Relaxed structures from a DFT study of the aqueous cleavage of the Sn-O bond of Sn(OH)3-OZn(OH)(H2O)2 (a cluster model of an oxide of In, Ga, Zn or Sn, such as IGZO or ITO) by F⁻; 3 further explicit waters

They can include metastable forms and fragments. Learned potentials proposed many of the starting structures.

The reactants' complex (1 F, 14 H, 10 O, 1 Sn and 1 Zn atoms, charge -1, singlet), relaxed in B3LYP-D4 in a continuum of water:
27
pbc="F F F"
O 1.547 -0.851 -0.752
Zn -0.045 0.131 -1.462
O 0.524 2.073 -1.561
O -0.649 -0.615 -3.179
O -1.231 0.214 0.102
Sn -0.535 0.958 2.017
O 0.465 2.472 0.94
O -1.556 -0.578 2.944
O 0.24 1.595 3.82
F -0.399 -3.001 -3.311
O 1.162 -0.235 1.727
O -2.22 2.153 2.092
O 1.243 -3.433 -1.376
H 1.47 -0.703 0.253
H 1.409 2.222 -1.931
H 0.569 2.32 -0.554
H -1.558 -0.376 -3.42
H -0.565 -1.679 -3.253
H 1.343 2.629 1.32
H -1.99 -1.128 2.275
H -0.365 2.235 4.224
H -2.099 0.6 -0.092
H 1.105 -1.018 2.296
H 1.492 -1.832 -0.929
H -2.015 3.017 1.704
H 2.042 -3.844 -1.739
H 0.619 -3.327 -2.155

The products' complex (1 F, 14 H, 10 O, 1 Sn and 1 Zn atoms, charge -1, singlet), relaxed in B3LYP-D4 in a continuum of water:
27
pbc="F F F"
O -2.219 -3.862 -0.324
Zn -1.408 -2.148 -0.318
O -1.21 -1.247 1.51
O -2.523 -0.667 -1.139
O 0.415 -1.868 -1.138
Sn 0.372 2.038 -0.215
O 0.611 0.625 -1.724
O 2.385 2.492 -0.18
O -1.654 1.602 -0.407
F 0.2 3.485 -1.661
O -0.132 3.404 1.248
O 0.637 0.53 1.256
O 2.22 -1.599 0.874
H -1.551 -4.554 -0.438
H -0.936 -1.852 2.216
H -0.49 -0.522 1.456
H -2.174 0.264 -0.857
H -2.546 -0.673 -2.108
H 1.458 0.773 -2.171
H 2.838 1.879 0.419
H -2.16 1.934 0.351
H 0.489 -0.884 -1.412
H 0.65 3.922 1.489
H 0.779 0.958 2.115
H 1.734 -0.746 1.054
H 1.122 -1.952 -0.447
H 3.094 -1.334 0.553

An intermediate (1 F, 14 H, 10 O, 1 Sn and 1 Zn atoms, charge -1, singlet), relaxed in B3LYP-D4 in a continuum of water:
27
pbc="F F F"
O 2.776 0.825 1.926
Zn 1.756 -0.072 0.591
O 2.109 -1.967 -0.078
O 1.501 0.978 -1.158
O -0.162 -0.367 1.05
Sn -1.519 -1.146 -0.395
O -2.347 0.75 -0.493
O -0.321 -2.837 -0.128
O -0.379 -0.56 -2.038
F -2.725 -1.636 1.186
O -2.842 -2.085 -1.651
O -0.459 2.643 -0.243
O 0.926 2.835 2.242
H 3.614 1.149 1.567
H 1.192 -2.425 -0.115
H 2.669 -2.503 0.504
H 0.827 0.38 -1.629
H 0.934 1.748 -0.898
H -3.035 0.856 0.182
H -0.52 -3.502 -0.806
H -0.017 -1.341 -2.482
H -0.532 0.439 1.441
H -3.533 -2.523 -1.131
H -1.202 1.976 -0.33
H -0.773 3.453 -0.671
H 0.424 2.779 1.403
H 1.64 2.153 2.153

A reactant or product on its own (8 H, 7 O, 1 Sn and 1 Zn atoms, singlet), relaxed in B3LYP-D4 in a continuum of water:
17
pbc="F F F"
O 1.098 -1.063 3.352
Zn 0.649 -0.524 1.598
O 0.234 1.559 1.479
O -1.304 -1.234 1.21
O 1.498 -0.805 -0.123
Sn 0.524 -0.113 -1.642
O 1.264 -0.214 -3.478
O -1.283 -0.991 -1.502
O 0.291 1.84 -1.24
H 2 -0.791 3.575
H 0.158 1.841 0.53
H -0.598 1.819 1.905
H -2.008 -0.744 1.663
H -1.501 -1.165 0.239
H 1.357 -1.136 -3.773
H -1.971 -0.546 -2.026
H -0.407 2.266 -1.766
